Relaxed structures: Im-3m Ta(110) on Pnma IrSi(010)

9 cells of Ta(110) on 2 of IrSi(010), with [1-13] along [100]; the film is strained by +2.4% and −2.3% in the plane and −0.2% along its normal. The learned potential PET-MAD placed the film on the substrate, for up to three pairs of terminations. DFT then relaxed up to 6 Å on each side of the interface, with the rest of the substrate held and the rest of the film rigid, and the same atoms of each slab alone.

The interface (Ir32Si32Ta45), relaxed in r2SCAN+rVV10:
109
Lattice="5.5291 0 0 0 12.4874 0 0 0 35.84" pbc="T T F"
Si 1.036 3.378 6.661
Si 3.8 5.994 6.659
Si 1.036 9.621 6.661
Si 3.8 12.238 6.659
Ir 0.09 1.271 6.784
Ir 2.854 1.856 6.777
Ir 0.09 7.515 6.784
Ir 2.854 8.1 6.777
Ir 2.785 4.443 8.082
Ir 0.021 4.923 8.082
Ir 2.785 10.687 8.082
Ir 0.021 11.167 8.082
Si 1.761 0.394 8.201
Si 4.521 2.734 8.204
Si 1.761 6.637 8.201
Si 4.521 8.977 8.204
Si 1.008 3.557 9.83
Si 3.772 5.809 9.831
Si 1.008 9.801 9.83
Si 3.772 12.053 9.831
Ir 5.517 1.284 9.862
Ir 2.751 1.839 9.864
Ir 5.517 7.527 9.862
Ir 2.751 8.083 9.864
Si 1.762 0.397 11.468
Si 4.526 2.725 11.468
Ir 2.748 4.4 11.468
Ir 5.512 4.966 11.468
Si 1.762 6.641 11.468
Si 4.526 8.969 11.468
Ir 2.748 10.643 11.468
Ir 5.512 11.21 11.468
Ir 5.504 1.278 13.075
Ir 2.735 1.859 13.074
Si 0.954 3.521 13.116
Si 3.745 5.812 13.111
Ir 5.514 7.513 13.098
Ir 2.753 8.094 13.099
Si 0.999 9.79 13.097
Si 3.739 12.114 13.092
Si 4.509 9.037 14.639
Si 1.738 0.483 14.747
Si 4.481 2.665 14.747
Si 1.725 6.589 14.651
Ir 2.682 4.366 14.783
Ir 5.449 4.93 14.779
Ir 2.752 10.696 14.754
Ir 5.519 11.258 14.772
Ir 0.007 7.493 16.197
Ir 2.794 8.106 16.233
Si 3.68 5.888 16.319
Si 1.021 9.707 16.28
Si 0.879 3.498 16.401
Si 3.782 12.148 16.362
Ir 5.502 1.296 16.531
Ir 2.736 1.888 16.498
Si 4.561 8.918 17.839
Ir 2.771 10.58 17.8
Ir 2.478 4.484 17.883
Ir 5.279 5.084 17.939
Si 1.659 6.79 17.854
Ir 0.023 11.171 17.863
Si 1.751 0.38 17.951
Si 4.378 2.814 18.047
Ta 5.189 0.651 19.876
Ta 1.441 8.834 19.921
Ta 2.751 1.904 19.983
Ta 3.965 7.428 20.003
Ta 0.485 3.336 20.074
Ta 4.458 10.229 20.093
Ta 1.992 11.613 20.135
Ta 3.575 4.682 20.169
Ta 1.022 6.058 20.178
Ta 1.237 1.191 22.323
Ta 4.352 2.555 22.35
Ta 5.521 8.164 22.316
Ta 2.986 9.548 22.344
Ta 3.674 12.321 22.329
Ta 1.924 3.963 22.4
Ta 4.98 5.366 22.434
Ta 2.509 6.777 22.375
Ta 0.534 10.924 22.401
Ta 5.234 0.51 24.675
Ta 2.777 1.897 24.675
Ta 0.32 3.285 24.675
Ta 3.391 4.672 24.675
Ta 0.934 6.06 24.675
Ta 4.006 7.447 24.675
Ta 1.548 8.835 24.675
Ta 4.62 10.222 24.675
Ta 2.163 11.61 24.675
Ta 1.241 1.205 27.033
Ta 4.312 2.592 27.033
Ta 1.855 3.98 27.033
Ta 4.927 5.367 27.033
Ta 2.469 6.755 27.033
Ta 0.012 8.142 27.033
Ta 3.084 9.53 27.033
Ta 0.626 10.917 27.033
Ta 3.698 12.305 27.033
Ta 5.233 0.507 29.228
Ta 2.775 1.894 29.228
Ta 0.318 3.281 29.228
Ta 3.389 4.669 29.228
Ta 0.932 6.056 29.228
Ta 4.004 7.444 29.228
Ta 1.546 8.831 29.228
Ta 4.618 10.219 29.228
Ta 2.161 11.606 29.228

The strained slab of Im-3m Ta(110) alone (Ta45), relaxed in r2SCAN+rVV10:
45
Lattice="5.5291 0 0 0 12.4874 0 0 0 22.4" pbc="T T F"
Ta 5.171 0.6 6.642
Ta 2.713 1.987 6.642
Ta 0.256 3.375 6.642
Ta 3.328 4.762 6.642
Ta 0.87 6.15 6.642
Ta 3.942 7.537 6.642
Ta 1.485 8.925 6.642
Ta 4.556 10.312 6.642
Ta 2.099 11.7 6.642
Ta 1.178 1.294 8.871
Ta 4.249 2.681 8.871
Ta 1.792 4.068 8.871
Ta 4.864 5.456 8.871
Ta 2.406 6.843 8.871
Ta 5.478 8.231 8.871
Ta 3.021 9.618 8.871
Ta 0.563 11.006 8.871
Ta 3.635 12.393 8.871
Ta 5.171 0.6 11.201
Ta 2.713 1.987 11.201
Ta 0.256 3.375 11.201
Ta 3.328 4.762 11.201
Ta 0.87 6.15 11.201
Ta 3.942 7.537 11.201
Ta 1.485 8.925 11.201
Ta 4.556 10.312 11.201
Ta 2.099 11.7 11.201
Ta 1.177 1.294 13.559
Ta 4.249 2.682 13.559
Ta 1.791 4.069 13.559
Ta 4.863 5.457 13.559
Ta 2.406 6.845 13.559
Ta 5.477 8.232 13.559
Ta 3.02 9.62 13.559
Ta 0.563 11.007 13.559
Ta 3.634 12.394 13.559
Ta 5.169 0.597 15.754
Ta 2.712 1.984 15.754
Ta 0.254 3.371 15.754
Ta 3.326 4.759 15.754
Ta 0.869 6.146 15.754
Ta 3.94 7.534 15.754
Ta 1.483 8.921 15.754
Ta 4.555 10.309 15.754
Ta 2.097 11.696 15.754
